Relaxed structures from a DFT study of a free-standing 0.95 nm thick (111) film of Au (Fm-3m); 4 atomic layers

They can include metastable forms, forms that only their symmetry keeps from distorting, and reference structures, such as a clean host or a free molecule. Many lattices were held, and may come from another functional.

A film (4 Au atoms), relaxed in PBEsol:
4
Lattice="2.9184 0 0 1.4592 2.5274 0 0 0 22.1" pbc="T T F"
Au 0 0 7.591
Au 2.918 1.685 9.907
Au 1.459 0.842 12.193
Au 0 0 14.509

A film (4 Au atoms), relaxed in r2SCAN:
4
Lattice="2.9184 0 0 1.4592 2.5274 0 0 0 22.1" pbc="T T F"
Au 0 0 7.487
Au 2.918 1.685 9.878
Au 1.459 0.842 12.222
Au 0 0 14.613
